Relaxed point defects in La3SnO6 (R-3)

Each is one defect in a periodic cell, named by the atoms that it adds and removes. Nearby atoms may have rearranged, and its site needn't be the most stable one. Unless it was free, the lattice is the bulk crystal's, which may come from another functional.

One Sn vacancy (La18O36Sn5, charge -4), loosely relaxed in r2SCAN:
59
Lattice="5.1497 -8.9196 0 -5.1497 -8.9196 0 0 0 -11.4401" pbc="T T T"
O -1.558 -14.047 -10.705
O 2.639 -12.166 -10.706
O -1.084 -9.462 -10.702
La 0.882 -8.34 -9.908
La -2.516 -5.516 -9.898
La 1.639 -3.985 -9.905
Sn 0.001 -11.89 -9.616
O 3.183 -8.682 -9.644
O -3.958 -7.327 -9.622
O 0.781 -1.817 -9.639
La 3.705 -10.872 -9.151
La -0.97 -15.614 -9.147
La -2.733 -9.193 -9.145
O -1.054 -7.237 -8.794
O 1.661 -6.214 -8.779
O -0.587 -4.379 -8.794
O 0.781 -13.539 -8.465
O -1.829 -11.729 -8.465
O 1.048 -10.385 -8.469
Sn 0.001 -5.945 -7.596
O -0.82 -15.698 -6.724
O 3.704 -10.701 -6.726
O -2.881 -9.285 -6.721
O 0.617 -7.523 -6.327
O -1.675 -5.689 -6.331
O 1.054 -4.619 -6.325
La 0.954 -14.24 -6.2
La -2.503 -11.547 -6.188
La 1.554 -9.901 -6.194
Sn 0 -0.004 -5.715
La 2.505 -6.293 -5.254
La -1.556 -7.94 -5.247
La -0.954 -3.603 -5.243
O -1.054 -13.221 -5.12
O 1.676 -12.151 -5.112
O -0.617 -10.317 -5.118
O 2.869 -8.555 -4.72
O -3.693 -7.127 -4.713
O 0.821 -2.151 -4.718
Sn -0.002 -11.895 -3.847
O -1.046 -7.455 -2.973
O 1.827 -6.108 -2.977
O -0.781 -4.3 -2.977
O -1.662 -11.626 -2.665
O 0.586 -13.459 -2.649
O 1.052 -10.602 -2.649
La 2.731 -8.646 -2.297
La -3.706 -6.965 -2.291
La 0.972 -2.224 -2.294
O -0.782 -16.023 -1.803
O 3.958 -10.514 -1.821
O -3.184 -9.155 -1.799
Sn -0.002 -5.951 -1.827
La -1.638 -13.853 -1.538
La 2.513 -12.325 -1.545
La -0.885 -9.502 -1.534
O 1.081 -8.377 -0.74
O -2.637 -5.673 -0.736
O 1.557 -3.793 -0.737

One interstitial Sn atom (La18O36Sn7, charge +2), relaxed in r2SCAN:
61
Lattice="5.1497 -8.9196 0 -5.1497 -8.9196 0 0 0 -11.4401" pbc="T T T"
O -1.275 -13.42 -10.593
O 1.937 -12.225 -10.579
O -0.675 -10.034 -10.588
O 3.412 -8.598 -10.393
O -3.999 -7.577 -10.392
O 0.592 -1.672 -10.409
La 0.989 -8.251 -9.98
La -2.478 -5.653 -9.979
La 1.505 -3.951 -9.978
Sn 0.03 -11.889 -9.462
La -0.94 -15.395 -9.28
La 3.521 -10.962 -9.266
La -2.56 -9.332 -9.278
O -1.008 -7.305 -8.88
O 1.687 -6.151 -8.872
O -0.664 -4.398 -8.878
O 0.956 -14.275 -8.472
O -2.592 -11.515 -8.451
O 1.592 -9.899 -8.474
Sn 0.005 -5.95 -7.595
Sn -5.139 -8.917 -7.438
O -0.899 -15.763 -6.912
O 3.805 -10.763 -6.904
O -2.895 -9.153 -6.911
O 0.662 -7.513 -6.299
O -1.68 -5.737 -6.3
O 1.026 -4.602 -6.288
La 0.956 -14.302 -6.203
La -2.57 -11.508 -6.195
La 1.617 -9.87 -6.201
La -1.538 -8.009 -5.303
La 2.563 -6.252 -5.306
La -1.016 -3.589 -5.295
O -1.049 -13.204 -5.193
O 1.662 -12.151 -5.184
O -0.604 -10.332 -5.197
Sn 5.148 -8.92 -4.867
O 3.152 -8.727 -4.471
O -3.989 -7.286 -4.472
O 0.83 -1.824 -4.466
Sn -0.001 -11.893 -3.901
O -1.567 -7.944 -3.027
O 2.502 -6.302 -3.028
O -0.94 -3.603 -3.014
O 0.676 -13.446 -2.622
O -1.688 -11.699 -2.625
O 1.009 -10.528 -2.622
La 2.56 -8.491 -2.178
La -3.485 -6.892 -2.18
La 0.927 -2.448 -2.172
Sn 0.004 -5.935 -2.052
La -1.498 -13.901 -1.535
La 2.484 -12.186 -1.532
La -0.988 -9.591 -1.533
O -0.575 -16.235 -1.288
O 4.045 -10.219 -1.292
O -3.47 -9.22 -1.285
O 0.643 -7.819 -0.891
O -1.945 -5.56 -0.892
O 1.295 -4.46 -0.899
Sn -0.001 0 -0.063

One interstitial Sn atom (La18O36Sn7, charge +4), loosely relaxed in r2SCAN:
61
Lattice="5.1497 -8.9196 0 -5.1497 -8.9196 0 0 0 -11.4401" pbc="T T T"
O -1.436 -13.659 -10.747
O 2.091 -12.247 -10.666
O -0.737 -9.797 -10.727
O 3.401 -8.657 -10.49
O -4.035 -7.535 -10.501
O 0.65 -1.66 -10.534
La 0.973 -8.255 -9.968
La -2.456 -5.656 -9.953
La 1.544 -3.982 -9.963
Sn 0.166 -11.893 -9.558
La -0.945 -15.416 -9.295
La 3.592 -10.961 -9.265
La -2.565 -9.337 -9.289
O -1.018 -7.305 -8.86
O -0.644 -4.387 -8.871
O 1.697 -6.181 -8.844
O 0.889 -14.055 -8.494
O 1.472 -10.124 -8.514
O -2.514 -11.517 -8.428
Sn 0.007 -5.953 -7.609
Sn -5.118 -8.903 -7.364
O -0.855 -15.745 -6.876
O 3.788 -10.74 -6.872
O -2.897 -9.152 -6.862
O 0.67 -7.537 -6.328
O -1.694 -5.737 -6.325
O 1.025 -4.603 -6.301
La 0.938 -14.288 -6.189
La -2.573 -11.486 -6.175
La 1.618 -9.9 -6.197
La -1.51 -7.954 -5.303
La 2.508 -6.256 -5.315
La -0.987 -3.634 -5.3
O -1.061 -13.226 -5.081
O 1.686 -12.146 -5.075
O -0.61 -10.303 -5.085
Sn 5.145 -8.918 -4.768
O 3.142 -8.596 -4.431
O -3.87 -7.35 -4.412
O 0.702 -1.893 -4.411
Sn -0.005 -11.891 -3.82
O -1.169 -7.38 -2.973
O 1.818 -6.235 -3.001
O -0.69 -4.211 -2.977
O 0.672 -13.449 -2.53
O -1.695 -11.679 -2.543
O 1.022 -10.535 -2.529
La 2.469 -8.536 -2.173
La -3.482 -6.79 -2.159
La 1.001 -2.501 -2.154
Sn -0.005 -5.938 -1.934
La -1.595 -13.969 -1.567
O -0.644 -16.264 -1.472
La 2.578 -12.226 -1.543
O 4.08 -10.272 -1.458
La -1.005 -9.481 -1.546
O -3.46 -9.152 -1.465
O 0.626 -7.647 -0.856
O 1.171 -4.548 -0.877
O -1.799 -5.604 -0.844
Sn 5.147 -8.917 -0.169

One interstitial Sn atom (La18O36Sn7, charge -2), loosely relaxed in r2SCAN:
61
Lattice="5.1497 -8.9196 0 -5.1497 -8.9196 0 0 0 -11.4401" pbc="T T T"
O 2.537 -12.349 -10.73
O -0.904 -9.514 -10.709
O -1.623 -13.906 -10.574
O 0.666 -1.695 -10.413
O 3.391 -8.711 -10.27
O -4.091 -7.567 -10.221
La -2.502 -5.63 -10.056
La 0.938 -8.288 -10.04
La 1.533 -3.989 -9.931
Sn -0.041 -11.932 -9.766
La 3.543 -11 -9.237
La -2.61 -9.297 -9.217
La -0.98 -15.544 -9.058
O -1.09 -7.268 -8.907
O 1.606 -6.283 -8.915
O -0.637 -4.444 -8.949
O -1.891 -11.64 -8.661
O 0.81 -13.74 -8.637
O 1.161 -10.299 -8.643
Sn -0.033 -5.973 -7.654
Sn 0.194 -0.717 -7.144
O 3.362 -10.93 -6.89
O -2.55 -9.231 -6.88
O -1.018 -15.158 -6.839
O 1.065 -4.646 -6.509
O 0.602 -7.514 -6.374
O -1.677 -5.634 -6.37
La 0.932 -14.085 -6.217
La -2.427 -11.539 -6.224
La 1.482 -9.87 -6.223
La -0.8 -3.496 -5.363
La -1.587 -7.898 -5.34
La 2.507 -6.166 -5.28
O -1.017 -13.131 -4.978
O 1.628 -12.082 -5.01
O -0.599 -10.263 -4.987
O 2.907 -8.546 -4.729
O -3.943 -7.03 -4.739
Sn 5.09 -8.817 -4.578
O 1.269 -2.656 -4.463
Sn -0.003 -11.84 -3.733
O -1.699 -7.909 -3.083
O 2.564 -6.285 -2.968
O -0.928 -3.562 -3.04
O 0.658 -13.442 -2.478
O 1.06 -10.476 -2.504
O -1.611 -11.641 -2.358
La 2.646 -8.514 -2.306
La -3.622 -6.898 -2.327
La 0.972 -2.375 -2.262
Sn 0.024 -5.894 -2.07
La 2.558 -12.196 -1.556
La -1.013 -9.451 -1.544
La -1.533 -13.92 -1.424
O -0.602 -16.226 -1.176
O 4.037 -10.193 -1.244
O -3.472 -9.128 -1.215
O 0.752 -7.737 -0.957
O -1.94 -5.719 -0.974
O 1.173 -4.439 -0.886
Sn 5.14 -8.923 -0.007

One interstitial Sn atom (La18O36Sn7, charge +1, atomic moments summing to 0.7 μB), loosely relaxed in r2SCAN:
61
Lattice="5.1497 -8.9196 0 -5.1497 -8.9196 0 0 0 -11.4401" pbc="T T T"
O -1.273 -13.425 -10.583
O 1.946 -12.221 -10.568
O -0.684 -10.032 -10.572
O 0.584 -1.645 -10.363
O 3.437 -8.608 -10.35
O -4.02 -7.597 -10.347
La 0.995 -8.261 -9.996
La -2.492 -5.655 -9.994
La 1.513 -3.938 -9.996
Sn 0.031 -11.888 -9.464
La -0.927 -15.42 -9.257
La 3.537 -10.933 -9.24
La -2.594 -9.332 -9.25
O -1.016 -7.306 -8.927
O 1.69 -6.156 -8.921
O -0.66 -4.391 -8.929
O 0.948 -14.269 -8.506
O -2.577 -11.515 -8.484
O 1.588 -9.907 -8.504
Sn 0.004 -5.949 -7.636
Sn -5.143 -8.917 -7.2
O -0.876 -15.765 -6.861
O 3.796 -10.734 -6.853
O -2.912 -9.18 -6.856
O 0.631 -7.512 -6.364
O -1.664 -5.707 -6.37
O 1.042 -4.628 -6.357
La 0.979 -14.269 -6.198
La -2.552 -11.545 -6.189
La 1.578 -9.866 -6.192
La -1.562 -7.976 -5.313
La 2.547 -6.285 -5.316
La -0.978 -3.583 -5.307
O -1.04 -13.214 -5.155
O -0.619 -10.334 -5.157
O 1.668 -12.137 -5.145
O 2.899 -8.65 -4.623
O -3.786 -7.094 -4.625
O 0.886 -2.089 -4.619
Sn -5.15 -8.918 -4.494
Sn -0.001 -11.893 -3.879
O -1.571 -7.956 -3.02
O 2.507 -6.3 -3.02
O -0.942 -3.604 -3.006
O 0.671 -13.443 -2.584
O -1.684 -11.695 -2.588
O 1.012 -10.535 -2.585
La 2.565 -8.504 -2.264
La -3.498 -6.893 -2.267
La 0.936 -2.438 -2.262
Sn 0.004 -5.934 -2.054
La -1.499 -13.914 -1.527
La 2.499 -12.182 -1.525
La -0.998 -9.583 -1.523
O -0.576 -16.219 -1.262
O 4.032 -10.227 -1.269
O -3.455 -9.232 -1.258
O 0.672 -7.81 -0.927
O -1.951 -5.59 -0.928
O 1.271 -4.444 -0.937
Sn -0.001 0 -0.072

One interstitial Sn atom (La18O36Sn7, charge +3, atomic moments summing to 0.7 μB), loosely relaxed in r2SCAN:
61
Lattice="5.1497 -8.9196 0 -5.1497 -8.9196 0 0 0 -11.4401" pbc="T T T"
O -1.476 -13.742 -10.75
O 2.153 -12.243 -10.662
O -0.786 -9.721 -10.727
O -4.057 -7.549 -10.456
O 0.647 -1.632 -10.497
O 3.424 -8.674 -10.446
La 0.97 -8.277 -9.985
La -2.469 -5.652 -9.971
La 1.566 -3.972 -9.977
Sn 0.213 -11.903 -9.571
La -0.941 -15.448 -9.271
La -2.596 -9.332 -9.258
La 3.625 -10.942 -9.237
O -1.03 -7.296 -8.901
O 1.698 -6.198 -8.885
O -0.631 -4.382 -8.918
O 0.869 -13.999 -8.526
O 1.449 -10.185 -8.54
O -2.494 -11.514 -8.447
Sn 0.01 -5.952 -7.653
Sn -5.124 -8.906 -7.164
O -0.829 -15.744 -6.831
O 3.771 -10.726 -6.827
O -2.91 -9.172 -6.806
O 0.649 -7.531 -6.388
O -1.677 -5.716 -6.391
O 1.033 -4.628 -6.357
La 0.959 -14.262 -6.164
La -2.558 -11.516 -6.158
La 1.587 -9.893 -6.168
La -1.517 -7.929 -5.319
La 2.499 -6.277 -5.332
La -0.966 -3.638 -5.315
O -1.05 -13.229 -5.041
O 1.685 -12.135 -5.031
O -0.616 -10.308 -5.044
O 2.881 -8.582 -4.568
O -3.711 -7.114 -4.552
Sn 5.148 -8.918 -4.46
O 0.811 -2.13 -4.548
Sn -0.007 -11.889 -3.784
O -1.152 -7.392 -2.975
O 1.819 -6.213 -3.009
O -0.715 -4.219 -2.979
O 0.663 -13.445 -2.482
O -1.691 -11.673 -2.496
O 1.026 -10.542 -2.481
La 2.464 -8.537 -2.263
La -3.486 -6.786 -2.254
La 1.003 -2.499 -2.243
Sn -0.004 -5.938 -1.935
La -1.613 -13.987 -1.56
O -0.651 -16.257 -1.459
La 2.597 -12.23 -1.537
La -1.013 -9.458 -1.54
O -3.451 -9.148 -1.454
O 4.072 -10.28 -1.446
O 0.668 -7.646 -0.868
O -1.821 -5.637 -0.857
O 1.15 -4.509 -0.892
Sn 5.147 -8.916 -0.182

One interstitial Sn atom (La18O36Sn7, charge -1, atomic moments summing to 0.5 μB), loosely relaxed in r2SCAN:
61
Lattice="5.1497 -8.9196 0 -5.1497 -8.9196 0 0 0 -11.4401" pbc="T T T"
Sn 5.145 -8.924 -11.437
O 2.485 -12.344 -10.709
O -0.861 -9.569 -10.696
O -1.572 -13.81 -10.604
O 0.663 -1.686 -10.366
O 3.41 -8.701 -10.246
O -4.08 -7.569 -10.214
La 0.95 -8.292 -10.011
La -2.5 -5.631 -10.033
La 1.52 -3.977 -9.98
Sn -0.059 -11.954 -9.723
La 3.536 -10.995 -9.236
La -2.582 -9.29 -9.242
La -0.987 -15.501 -9.116
O -1.066 -7.263 -8.911
O 1.626 -6.236 -8.916
O -0.63 -4.418 -8.925
O 0.79 -13.788 -8.614
O -1.958 -11.632 -8.628
O 1.252 -10.247 -8.584
Sn -0.019 -5.959 -7.647
Sn 0.153 -0.473 -7.136
O 3.522 -10.85 -6.853
O -2.645 -9.245 -6.878
O -0.976 -15.329 -6.845
O 0.605 -7.517 -6.381
O -1.688 -5.668 -6.384
O 1.049 -4.622 -6.44
La 0.922 -14.155 -6.213
La -2.46 -11.561 -6.213
La 1.506 -9.877 -6.208
La -1.585 -7.929 -5.334
La 2.516 -6.237 -5.311
La -0.913 -3.56 -5.326
O 1.641 -12.115 -5.055
O -1.042 -13.146 -5.027
O -0.609 -10.303 -5.049
O 2.882 -8.592 -4.708
O -3.865 -7.035 -4.705
O 1.065 -2.334 -4.591
Sn -0.028 -17.761 -4.491
Sn 0 -11.859 -3.771
O -1.662 -7.928 -3.071
O 2.561 -6.304 -3.006
O -0.91 -3.583 -3.031
O 0.655 -13.445 -2.51
O 1.053 -10.506 -2.528
O -1.652 -11.65 -2.449
La 2.639 -8.525 -2.306
La -3.591 -6.905 -2.307
La 0.958 -2.357 -2.288
Sn 0.021 -5.918 -2.066
La -1.537 -13.927 -1.478
La 2.56 -12.207 -1.542
La -0.995 -9.479 -1.542
O -0.6 -16.226 -1.165
O 4.045 -10.211 -1.225
O -3.461 -9.156 -1.196
O -1.937 -5.703 -0.955
O 0.759 -7.754 -0.942
O 1.195 -4.426 -0.916

One interstitial Sn atom (La18O36Sn7, charge -3, atomic moments summing to 0.5 μB), loosely relaxed in r2SCAN:
61
Lattice="5.1497 -8.9196 0 -5.1497 -8.9196 0 0 0 -11.4401" pbc="T T T"
O 2.535 -12.356 -10.746
O -0.965 -9.47 -10.676
O -1.602 -13.882 -10.59
O 0.688 -1.666 -10.393
O 3.396 -8.703 -10.254
O -4.082 -7.577 -10.203
La -2.484 -5.636 -10.084
La 0.922 -8.293 -10.028
La 1.559 -3.962 -9.955
Sn -0.032 -11.938 -9.792
La 3.549 -11.002 -9.259
La -2.626 -9.278 -9.153
La -0.971 -15.524 -9.075
O 1.632 -6.269 -8.976
O -0.592 -4.437 -9.023
O -1.084 -7.252 -8.913
O 0.82 -13.711 -8.707
O 1.152 -10.319 -8.679
O -1.873 -11.626 -8.646
Sn 0.015 -5.949 -7.693
Sn 0.152 -0.716 -7.069
O -0.974 -15.122 -6.87
O 3.316 -11.022 -6.947
O -2.592 -9.207 -6.815
O 0.642 -7.518 -6.45
O -1.6 -5.578 -6.458
O 1.136 -4.65 -6.549
La 0.997 -14.04 -6.215
La -2.415 -11.552 -6.201
La 1.452 -9.912 -6.244
La -1.556 -7.83 -5.323
La 2.553 -6.214 -5.295
La -0.771 -3.495 -5.349
O -0.991 -13.15 -4.958
O 1.638 -12.059 -4.956
O -0.602 -10.29 -4.989
O 2.668 -8.628 -4.676
O -3.523 -6.688 -4.712
Sn 4.803 -8.944 -4.502
O 1.326 -2.824 -4.437
Sn -0.013 -11.839 -3.709
O -1.662 -7.95 -3.057
O 2.553 -6.303 -2.983
O -0.911 -3.664 -3.003
O 0.628 -13.429 -2.433
O 1.023 -10.487 -2.446
La -3.643 -6.896 -2.435
O -1.637 -11.642 -2.348
La 0.953 -2.39 -2.281
La 2.581 -8.51 -2.246
Sn -0.035 -5.875 -2.096
La 2.549 -12.199 -1.566
La -1.046 -9.464 -1.507
La -1.551 -13.931 -1.445
O -3.518 -9.135 -1.266
O -0.62 -16.212 -1.15
O 4.009 -10.209 -1.199
O -1.946 -5.724 -0.993
O 0.732 -7.756 -0.912
O 1.158 -4.433 -0.887
Sn 5.141 -8.912 -0.014

One interstitial O atom (La18O37Sn6, charge +2), loosely relaxed in r2SCAN:
61
Lattice="5.1497 -8.9196 0 -5.1497 -8.9196 0 0 0 -11.4401" pbc="T T T"
O 0.691 -1.744 -10.768
O -1.178 -13.363 -10.619
O 1.898 -12.23 -10.632
O -0.618 -10.152 -10.603
O -4.087 -7.639 -10.193
O 3.529 -8.755 -10.129
La 1.023 -8.412 -9.903
La -2.522 -5.658 -9.924
La 1.618 -3.814 -9.806
Sn 0.121 -11.926 -9.539
La -0.971 -15.387 -9.142
La -2.631 -9.415 -9.055
O -0.987 -7.349 -9.007
O 1.707 -6.188 -8.95
O -0.65 -4.447 -9.007
La 3.864 -10.977 -8.933
O 0.783 -13.724 -8.545
O 1.294 -10.469 -8.476
O -1.576 -11.72 -8.406
O 0.951 -2.109 -8.12
Sn -0.004 -5.997 -7.695
O -0.952 -15.475 -6.889
O -2.454 -9.234 -6.83
O 3.587 -10.713 -6.581
O -1.711 -5.715 -6.513
O 0.634 -7.569 -6.44
O 0.975 -4.696 -6.343
La -2.666 -11.489 -6.232
La 0.87 -14.225 -6.115
La 1.37 -9.961 -6.13
Sn 4.864 -9.236 -5.636
La -1.567 -7.891 -5.261
La 2.489 -6.27 -5.324
La -1.048 -3.735 -5.201
O -1.143 -13.24 -4.9
O 1.604 -12.164 -4.916
O -0.686 -10.314 -4.86
O 2.923 -8.646 -4.646
O -3.563 -6.854 -4.523
O 0.58 -2.072 -4.549
Sn -0.098 -11.899 -3.686
O 1.806 -6.251 -2.915
O -0.715 -4.221 -2.866
O -1.144 -7.413 -2.827
O -1.778 -11.661 -2.359
O 0.961 -10.522 -2.383
O 0.588 -13.405 -2.349
La 2.466 -8.557 -2.34
La -3.532 -6.772 -2.298
La 0.918 -2.428 -2.172
Sn -0.006 -5.954 -1.795
O -3.499 -9.057 -1.451
La -1.632 -13.941 -1.423
La 2.511 -12.184 -1.417
O 3.99 -10.195 -1.433
La -1.047 -9.496 -1.42
O -0.723 -16.223 -1.265
O -1.873 -5.612 -0.766
O 1.185 -4.536 -0.754
O 0.662 -7.738 -0.732
Sn 5.126 -8.9 -0.088

One interstitial O atom (La18O37Sn6, charge +4), relaxed in r2SCAN:
61
Lattice="5.1497 -8.9196 0 -5.1497 -8.9196 0 0 0 -11.4401" pbc="T T T"
Sn 0.025 -17.786 -11.39
O -1.016 -3.668 -10.826
O 1.534 -12.196 -10.606
O -1.365 -13.309 -10.516
O -0.733 -10.025 -10.516
O 3.419 -8.659 -10.177
O -4.125 -7.466 -10.141
O 0.695 -1.454 -10.073
La 1.232 -3.931 -10.042
La 0.953 -8.315 -9.88
La -2.414 -5.44 -9.925
Sn -0.123 -11.871 -9.464
La 3.532 -10.98 -9.173
La -0.988 -15.386 -9.076
La -2.633 -9.215 -9.036
O -1.055 -7.248 -8.815
O 1.631 -6.153 -8.845
O 0.594 -13.657 -8.36
O 1.198 -10.416 -8.414
O -1.839 -11.495 -8.333
O -0.717 -4.299 -8.318
Sn 0.026 -5.994 -7.459
O -0.613 -16.083 -6.76
O 3.96 -10.361 -6.739
O -3.279 -9.285 -6.717
O 0.701 -7.602 -6.288
La 1.011 -14.312 -6.101
La -2.498 -11.596 -6.092
La 1.616 -9.903 -6.12
O -1.673 -5.846 -6.124
O 1.14 -4.678 -6.145
Sn 0.015 -0.031 -5.68
La -0.938 -3.599 -5.322
La -1.56 -8.06 -5.203
La 2.619 -6.331 -5.194
O 1.746 -12.149 -5.056
O -0.98 -13.293 -5.012
O -0.606 -10.376 -5.03
O 3.334 -8.627 -4.578
O -3.929 -7.528 -4.594
O 0.673 -1.813 -4.596
Sn 0.078 -11.924 -3.727
O -1.152 -7.479 -2.958
O 1.871 -6.359 -2.953
O -0.591 -4.211 -2.96
O 0.695 -13.5 -2.479
O -1.675 -11.678 -2.488
O 1.079 -10.538 -2.473
La 2.613 -8.605 -2.271
La -3.553 -6.884 -2.28
La 0.986 -2.395 -2.314
Sn 0.019 -5.994 -1.903
La -1.531 -13.915 -1.369
La -0.961 -9.531 -1.4
La 2.712 -12.27 -1.284
O 4.172 -10.196 -1.292
O -0.631 -16.217 -1.228
O -3.423 -9.15 -1.227
O -1.884 -5.809 -0.889
O 1.296 -4.596 -0.887
O 0.65 -7.741 -0.762

One interstitial O atom (La18O37Sn6, charge -4), loosely relaxed in r2SCAN:
61
Lattice="5.1497 -8.9196 0 -5.1497 -8.9196 0 0 0 -11.4401" pbc="T T T"
O -1.528 -13.942 -10.557
O 2.845 -12.211 -10.634
O -1.059 -9.634 -10.595
O 0.693 -1.566 -10.556
O 3.467 -8.724 -10.276
O -4.128 -7.576 -10.29
La -2.479 -5.568 -9.989
La 0.923 -8.446 -9.926
La 1.664 -3.899 -9.777
Sn 0.115 -11.934 -9.679
La -0.959 -15.597 -9.051
La -2.814 -9.32 -9.064
La 3.908 -10.927 -8.995
O -0.53 -4.506 -8.955
O -1.097 -7.307 -8.929
O 1.682 -6.337 -8.889
O 0.848 -13.798 -8.595
O 1.304 -10.402 -8.564
O -1.552 -11.746 -8.492
O 0.999 -2.227 -7.971
Sn -0.01 -6.031 -7.683
O -0.947 -15.391 -6.73
O -2.694 -9.133 -6.724
O 3.553 -10.884 -6.623
O 0.544 -7.596 -6.444
O -1.661 -5.648 -6.448
O 1.044 -4.787 -6.388
Sn 0.023 -0.125 -6.385
La 0.925 -14.116 -6.176
La -2.595 -11.519 -6.236
La 1.469 -9.938 -6.15
La -1.558 -7.862 -5.235
La 2.468 -6.259 -5.232
La -0.895 -3.655 -5.225
O -1.1 -13.183 -4.968
O 1.608 -12.13 -4.953
O -0.677 -10.29 -4.96
O 2.498 -8.529 -4.662
O -3.534 -6.741 -4.662
O 1.05 -2.712 -4.483
Sn -0.086 -11.87 -3.721
O -1.247 -7.486 -2.853
O 1.922 -6.187 -2.833
O -0.832 -4.137 -2.794
O 0.513 -13.423 -2.464
O 0.988 -10.568 -2.493
O -1.691 -11.604 -2.395
La 2.507 -8.585 -2.375
La -3.653 -6.808 -2.396
La 0.974 -2.406 -2.236
Sn -0.073 -5.891 -1.688
O 4.058 -10.2 -1.47
O -3.524 -9.067 -1.47
O -0.712 -16.246 -1.386
La -1.641 -13.915 -1.379
La 2.489 -12.206 -1.395
La -1.028 -9.471 -1.423
O -2.554 -5.581 -0.831
O 0.912 -8.329 -0.745
O 1.484 -4.037 -0.692
Sn 5.108 -8.879 -0.14

One interstitial O atom (La18O37Sn6, charge -3, atomic moments summing to 0.5 μB), loosely relaxed in r2SCAN:
61
Lattice="5.1497 -8.9196 0 -5.1497 -8.9196 0 0 0 -11.4401" pbc="T T T"
O -1.545 -13.904 -10.572
O 2.793 -12.225 -10.643
O -1.046 -9.592 -10.608
O 0.693 -1.587 -10.479
O 3.472 -8.742 -10.234
O -4.118 -7.595 -10.244
La -2.494 -5.572 -9.983
La 0.919 -8.424 -9.926
La 1.63 -3.895 -9.843
Sn 0.078 -11.936 -9.685
La -0.983 -15.549 -9.09
La -2.741 -9.31 -9.068
La 3.809 -10.947 -9.033
O -1.097 -7.288 -8.909
O 1.652 -6.299 -8.917
O -0.549 -4.462 -8.915
O 0.829 -13.761 -8.598
O 1.283 -10.386 -8.552
O -1.67 -11.695 -8.547
O 0.855 -2.02 -7.773
Sn -0.003 -6.01 -7.666
O -1.015 -15.279 -6.828
O -2.632 -9.168 -6.71
O 3.537 -10.833 -6.628
Sn 0.135 -0.381 -6.474
O 0.582 -7.581 -6.434
O -1.666 -5.673 -6.423
O 1.052 -4.756 -6.359
La 0.91 -14.187 -6.162
La -2.534 -11.572 -6.226
La 1.464 -9.93 -6.129
La 2.489 -6.31 -5.25
La -0.916 -3.658 -5.253
La -1.543 -7.87 -5.223
O 1.618 -12.172 -4.975
O -0.66 -10.322 -4.96
O -1.098 -13.216 -4.93
O 2.577 -8.561 -4.636
O -3.59 -6.863 -4.648
O 0.958 -2.456 -4.583
Sn -0.058 -11.893 -3.721
O -0.792 -4.121 -2.853
O -1.239 -7.499 -2.845
O 1.934 -6.2 -2.84
O 0.54 -13.437 -2.455
O 1.016 -10.587 -2.493
O -1.69 -11.614 -2.427
La 2.526 -8.593 -2.351
La -3.642 -6.825 -2.366
La 0.983 -2.397 -2.276
Sn -0.043 -5.924 -1.716
La -1.636 -13.914 -1.408
La 2.523 -12.238 -1.424
O 4.085 -10.215 -1.438
La -1.007 -9.489 -1.433
O -3.517 -9.092 -1.435
O -0.697 -16.258 -1.337
O 0.911 -8.298 -0.753
O -2.525 -5.598 -0.82
O 1.493 -4.015 -0.717
Sn 5.123 -8.902 -0.102

La in place of one Sn atom (La19O36Sn5, charge +1), loosely relaxed in r2SCAN:
60
Lattice="5.1497 -8.9196 0 -5.1497 -8.9196 0 0 0 -11.4401" pbc="T T T"
O -1.4 -13.66 -10.616
O 2.228 -12.219 -10.615
O -0.832 -9.798 -10.614
O 3.478 -8.672 -10.186
O -4.099 -7.597 -10.183
O 0.621 -1.568 -10.183
La 0.967 -8.319 -9.956
La -2.54 -5.593 -9.956
La 1.574 -3.924 -9.954
Sn -0.001 -11.891 -9.537
La -0.97 -15.452 -9.149
La 3.564 -10.952 -9.148
La -2.597 -9.276 -9.144
O -1.046 -7.275 -8.88
O 1.677 -6.188 -8.873
O -0.629 -4.377 -8.876
O 0.839 -14.01 -8.461
O -2.255 -11.561 -8.461
O 1.413 -10.108 -8.461
Sn 0 -5.947 -7.627
O -0.803 -15.81 -6.798
O 3.798 -10.633 -6.797
O -2.996 -9.232 -6.793
O 0.629 -7.51 -6.343
O -1.671 -5.709 -6.345
O 1.041 -4.621 -6.339
La 0.978 -14.256 -6.152
La -2.539 -11.552 -6.153
La 1.566 -9.86 -6.151
La 5.142 -8.917 -5.733
La -1.561 -7.979 -5.313
La 2.546 -6.293 -5.312
La -0.982 -3.578 -5.313
O -1.042 -13.22 -5.116
O 1.67 -12.128 -5.113
O -0.628 -10.328 -5.116
O 2.991 -8.61 -4.662
O -3.798 -7.209 -4.667
O 0.805 -2.024 -4.667
Sn -0.001 -11.892 -3.832
O -1.412 -7.728 -3.003
O 2.249 -6.277 -3.003
O -0.839 -3.833 -3.003
O 0.629 -13.461 -2.58
O -1.679 -11.653 -2.585
O 1.044 -10.564 -2.578
La 2.597 -8.559 -2.314
La -3.565 -6.889 -2.312
La 0.965 -2.388 -2.313
Sn -0.002 -5.946 -1.917
La -1.578 -13.923 -1.506
La 2.546 -12.242 -1.504
La -0.972 -9.517 -1.505
O -0.619 -16.272 -1.277
O 4.1 -10.24 -1.277
O -3.481 -9.169 -1.275
O 0.828 -8.044 -0.847
O -2.232 -5.618 -0.847
O 1.4 -4.177 -0.845
Sn -0.001 0 -0.009
